Relaxed surfaces of BaN6 (Fddd)

Miller indices refer to the conventional cell with roughly a = 12.4 Å, b = 12.1 Å, c = 6.4 Å. A slab's termination, or an adsorbate's site, needn't be the most stable one. Unless it was free, the lattice is the bulk crystal's, which may come from another functional.

A (110) slab (6 Ba and 36 N atoms), relaxed in r2SCAN:
42
Lattice="6.3699 0 0 0 8.7961 0 0 0 27.853" pbc="T T F"
N 0.701 0.366 8.118
N 0.892 4.764 8.118
N 1.68 0.888 8.459
N 6.282 5.286 8.459
N 2.691 1.408 8.801
N 5.271 5.806 8.801
Ba 3.155 4.103 9.582
Ba 4.808 8.501 9.582
N 5.449 2.463 10.144
N 2.513 6.861 10.144
N 6.355 2.973 10.682
N 1.608 7.371 10.682
N 0.893 3.494 11.214
N 0.699 7.892 11.214
N 4.079 0.146 12.297
N 3.883 4.544 12.297
N 3.195 0.688 12.845
N 4.767 5.086 12.845
N 2.312 1.217 13.407
N 5.651 5.615 13.407
Ba 1.588 3.952 13.927
Ba 0.005 8.351 13.927
N 5.651 2.29 14.446
N 2.312 6.688 14.446
N 4.767 2.818 15.008
N 3.195 7.217 15.008
N 3.883 3.361 15.557
N 4.079 7.759 15.557
N 0.699 0.013 16.639
N 0.893 4.411 16.639
N 1.608 0.534 17.171
N 6.355 4.932 17.171
N 2.513 1.044 17.709
N 5.449 5.442 17.709
Ba 3.155 3.802 18.271
Ba 4.808 8.2 18.271
N 5.271 2.099 19.052
N 2.691 6.497 19.052
N 6.282 2.619 19.394
N 1.68 7.017 19.394
N 0.892 3.141 19.735
N 0.701 7.539 19.735

A (210) slab (8 Ba and 48 N atoms), relaxed in r2SCAN:
56
Lattice="6.3699 0 0 -3.1849 13.6949 0 0 0 29.1836" pbc="T T F"
N -1.954 11.272 8.212
N 3.271 11.442 8.391
N 2.127 11.623 8.561
N 3.902 6.517 9.581
N -1.476 7.104 9.716
Ba 0.06 10.457 9.73
N -0.453 7.691 9.854
N 4.102 2.441 10.907
N 2.331 9.135 10.925
N 3.125 3.041 11.082
Ba 1.648 6.415 11.194
N 3.25 9.796 11.223
N 2.116 3.641 11.262
N -2.199 10.461 11.519
N 0.685 12 12.06
N -0.681 5.093 12.219
N 1.613 12.646 12.368
Ba -0.024 2.355 12.519
N 4.803 5.764 12.586
N 2.541 13.285 12.693
N 3.915 6.443 12.943
N 2.304 0.973 13.512
N 0.849 7.711 13.632
N 3.18 1.652 13.888
Ba -1.57 11.894 13.852
N -0.004 8.436 13.984
N 4.059 2.341 14.253
N -0.855 9.153 14.354
N 2.448 10.531 14.829
N 0.719 3.648 14.931
N 1.596 11.248 15.199
N 1.597 4.336 15.295
Ba 3.163 7.79 15.331
N 0.743 11.972 15.551
N 2.474 5.016 15.672
N -2.323 13.241 16.241
N -0.949 6.399 16.49
N -0.026 0.224 16.597
Ba 4.802 3.634 16.664
N -0.02 7.038 16.816
N 5.458 0.896 16.965
N 0.907 7.684 17.123
N 3.792 9.223 17.665
N 2.661 2.348 17.922
N -1.658 9.888 17.96
Ba -0.055 13.269 17.989
N 1.653 2.948 18.102
N 0.675 3.548 18.277
N -0.739 10.549 18.259
N 2.046 11.993 19.33
Ba 1.533 9.227 19.454
N 3.069 12.58 19.467
N -2.31 13.167 19.603
N -0.534 8.061 20.623
N -1.679 8.241 20.792
N 3.546 8.412 20.971

A (311) slab (8 Ba and 48 N atoms), relaxed in r2SCAN:
56
Lattice="6.8462 0 0 -2.4011 10.5916 0 0 0 28.2242" pbc="T T F"
N 4.368 7.165 8.247
N 2.152 6.388 8.271
N 3.272 6.784 8.262
N 0.316 1.397 8.555
N 3.559 1.468 8.869
Ba 1.89 3.63 8.88
N 0.56 0.454 9.195
N 3.87 0.418 9.259
Ba -0.036 7.797 9.509
N -0.48 4.916 9.64
N 1.79 9.942 9.655
N -1.6 10.093 9.851
N 5.274 4.634 9.958
N 4.182 4.372 10.287
N 1.455 2.736 11.468
N 0.382 2.31 11.681
N 1.705 7.286 11.685
N 5.163 7.335 11.789
N 6.159 1.882 11.883
Ba 3.422 9.607 11.972
N -1.436 6.392 12.439
N 1.981 6.405 12.409
Ba 3.861 3.185 12.897
N 3.471 0.331 12.987
N -1.188 5.439 13.076
N 2.262 5.535 13.143
N -0.017 10.58 13.27
N -1.102 10.247 13.564
N 3.043 8.608 14.661
N 1.958 8.275 14.954
N 2.081 2.728 15.082
N 5.531 2.825 15.149
N 0.872 7.932 15.237
Ba 0.482 5.078 15.327
N 2.361 1.858 15.815
N 5.778 1.871 15.785
N 5.03 6.382 16.342
Ba -1.481 9.248 16.253
N 6.026 0.929 16.435
N 2.638 0.978 16.539
N 3.96 5.953 16.544
N 2.888 5.527 16.756
N 0.161 3.891 17.937
N 5.914 3.629 18.266
N 3.542 8.762 18.373
N 4.822 3.347 18.584
N 0.152 8.913 18.57
Ba 4.378 0.466 18.715
N 0.473 7.845 18.965
N 3.782 7.809 19.029
Ba 2.453 4.633 19.345
N 0.783 6.796 19.355
N 4.026 6.866 19.67
N -0.026 1.099 19.977
N 1.07 1.479 19.962
N 2.19 1.876 19.953

A (120) slab (8 Ba and 48 N atoms), relaxed in r2SCAN:
56
Lattice="6.3699 0 0 -3.1849 14.1176 0 0 0 28.0831" pbc="T T F"
N 4.148 9.672 8.074
N 3.158 10.029 8.565
N 2.141 10.385 9.059
N 2.245 7.013 9.161
Ba -0.004 8.597 9.352
N -2.452 13.619 9.501
N 3.185 7.176 9.826
N -1.459 14.013 9.955
N 2.749 0.289 10.41
N 4.151 7.34 10.491
N 0.873 3.538 10.733
N -0.623 10.904 10.763
Ba 1.673 12.594 10.756
N -0.066 3.95 11.28
N -1.534 11.183 11.447
N 5.336 4.36 11.829
Ba 3.159 2.601 11.979
N 0.683 7.986 11.987
N 5.453 0.889 12.102
N -2.445 11.471 12.125
N 0.027 1.154 12.743
N 1.584 8.287 12.678
Ba 4.745 6.774 13.208
N 2.433 5.067 13.257
N 0.975 1.429 13.377
N 2.483 8.572 13.372
N 0.97 12.067 13.464
N 1.529 5.364 13.941
N 0.064 12.378 14.143
N 0.623 5.675 14.619
N 3.802 2.195 14.706
N -0.89 9.17 14.711
N -0.84 12.675 14.826
Ba 3.217 10.968 14.875
N 4.75 2.47 15.341
N 0.008 9.455 15.405
N 5.694 2.736 15.981
N 4.037 6.271 15.959
Ba 1.618 1.024 16.104
N 0.909 9.756 16.096
N 2.626 13.382 16.254
N 3.127 6.56 16.636
N 1.659 13.792 16.803
Ba -0.08 5.149 17.328
N 2.216 6.838 17.32
N 3.904 0.087 17.351
N 3.811 10.402 17.592
N 2.029 3.336 17.673
N 3.052 3.729 18.128
N -1.593 10.566 18.257
N 4.045 4.123 18.582
Ba 1.596 9.145 18.731
N -0.652 10.729 18.922
N -0.549 7.357 19.024
N -1.566 7.713 19.518
N 3.814 8.07 20.009

A (100) slab (4 Ba and 24 N atoms), relaxed in r2SCAN:
28
Lattice="6.3699 0 0 -3.1849 6.0602 0 0 0 28.5641" pbc="T T F"
N 0 0 7.999
N 5.242 0.314 7.994
N -2.057 5.747 7.994
Ba 3.185 0 9.611
N 3.846 2.318 11.088
N -1.592 3.03 11.08
N -0.662 3.742 11.088
N 0 0 11.219
N 0.894 0.758 11.216
N 2.291 5.302 11.216
Ba 1.592 3.03 12.737
N -0.744 2.221 14.203
N -1.592 3.03 14.212
N 3.929 3.839 14.203
N 3.185 0 14.352
N 2.337 0.809 14.361
N 0.848 5.251 14.361
Ba 0 0 15.827
N 0.698 2.272 17.348
N 1.592 3.03 17.345
N 2.487 3.788 17.348
N 3.185 0 17.484
N 4.116 0.712 17.476
N -0.931 5.349 17.476
Ba -1.592 3.03 18.953
N 2.721 2.717 20.57
N 1.592 3.03 20.565
N 0.464 3.344 20.57

A (110) slab (10 Ba and 60 N atoms), relaxed in r2SCAN with the first 26 atoms held:
70
Lattice="6.3699 0 0 0 8.7961 0 0 0 36.6378" pbc="T T F"
N 5.677 2.288 14.488
N 2.285 6.686 14.488
N 4.777 2.792 15.029
N 3.185 7.19 15.029
N 3.878 3.307 15.561
N 4.085 7.705 15.561
N 0.9 4.375 16.685
N 0.693 8.773 16.685
N 1.592 0.492 17.216
N 0 4.89 17.216
N 2.492 0.996 17.757
N 5.47 5.394 17.757
Ba 3.185 3.73 18.319
Ba 4.777 8.128 18.319
N 5.47 2.065 18.88
N 2.492 6.463 18.88
N 0 2.57 19.422
N 1.592 6.968 19.422
N 0.9 3.085 19.953
N 0.693 7.483 19.953
N 3.878 4.152 21.077
N 4.085 8.55 21.077
N 3.185 0.269 21.609
N 4.777 4.667 21.609
N 2.285 0.774 22.15
N 5.677 5.172 22.15
N 0.704 0.355 8.152
N 0.888 4.753 8.152
N 1.684 0.876 8.493
N 6.279 5.275 8.493
N 2.694 1.397 8.835
N 5.268 5.795 8.835
Ba 3.153 4.093 9.612
Ba 4.81 8.491 9.612
N 5.449 2.453 10.174
N 2.513 6.851 10.174
N 6.355 2.964 10.713
N 1.608 7.362 10.713
N 0.892 3.485 11.246
N 0.7 7.883 11.246
N 4.078 0.131 12.325
N 3.885 4.529 12.325
N 3.194 0.674 12.874
N 4.768 5.072 12.874
N 2.311 1.202 13.435
N 5.651 5.6 13.435
Ba 1.592 3.944 13.956
Ba 0 8.342 13.956
Ba 1.592 3.516 22.681
Ba 0 7.914 22.681
N 5.651 1.859 23.202
N 2.311 6.257 23.202
N 4.768 2.388 23.764
N 3.194 6.786 23.764
N 3.885 2.93 24.313
N 4.078 7.328 24.313
N 0.892 3.975 25.392
N 0.7 8.373 25.392
N 1.608 0.098 25.924
N 6.355 4.496 25.924
N 2.513 0.608 26.463
N 5.449 5.007 26.463
Ba 3.153 3.367 27.025
Ba 4.81 7.765 27.025
N 5.268 1.664 27.803
N 2.694 6.062 27.803
N 6.279 2.185 28.145
N 1.684 6.583 28.145
N 0.888 2.707 28.486
N 0.704 7.105 28.486
